Relaxed crystal structures

Tl2CuFeCl6 (Fm-3m), relaxed in r2SCAN+U+rVV10:
{"group": "Fm-3m", "cell": {"a": 9.716}, "sites": [["Tl", "8c", 0.25, 0.25, 0.25], ["Cu", "4b", 0.5, 0.5, 0.5], ["Fe", "4a", 0, 0, 0], ["Cl", "24e", 0.2479, 0, 0]]}

Tl2FeAuCl6 (I4/mmm), relaxed in r2SCAN+U+rVV10:
{"group": "I4/mmm", "cell": {"a": 7.196, "c": 9.739}, "sites": [["Tl", "4d", 0, 0.5, 0.25], ["Au", "2b", 0, 0, 0.5], ["Fe", "2a", 0, 0, 0], ["Cl", "4e", 0, 0, 0.2493], ["Cl", "8h", 0.2335, 0.2335, 0]]}

TlFeCl4 (I41/a), relaxed in r2SCAN+U+rVV10:
{"group": "I4_1/a", "origin": 2, "cell": {"a": 6.65, "c": 15.469}, "sites": [["Fe", "4a", 0, 0.25, 0.125], ["Tl", "4b", 0, 0.25, 0.625], ["Cl", "16f", 0.1339, 0.0078, 0.2046]]}

Tl2FePdCl6 (I4/mmm), relaxed in r2SCAN+U+rVV10:
{"group": "I4/mmm", "cell": {"a": 6.876, "c": 10.413}, "sites": [["Tl", "4d", 0, 0.5, 0.25], ["Pd", "2b", 0, 0, 0.5], ["Fe", "2a", 0, 0, 0], ["Cl", "4e", 0, 0, 0.2215], ["Cl", "8h", 0.2602, 0.2602, 0]]}

Tl2CuFeCl6 (P21/c), relaxed in r2SCAN+U+rVV10:
{"group": "P2_1/n", "cell": {"a": 6.985, "b": 6.939, "c": 9.588, "beta": 89.61}, "sites": [["Fe", "2a", 0, 0, 0], ["Cu", "2d", 0, 0, 0.5], ["Tl", "4e", 0.4983, 1.0001, 0.2502], ["Cl", "4e", 0.0268, 0.0027, 0.2605], ["Cl", "4e", 0.7369, 0.2601, 0.0133], ["Cl", "4e", 0.2325, 0.2364, 0.9863]]}
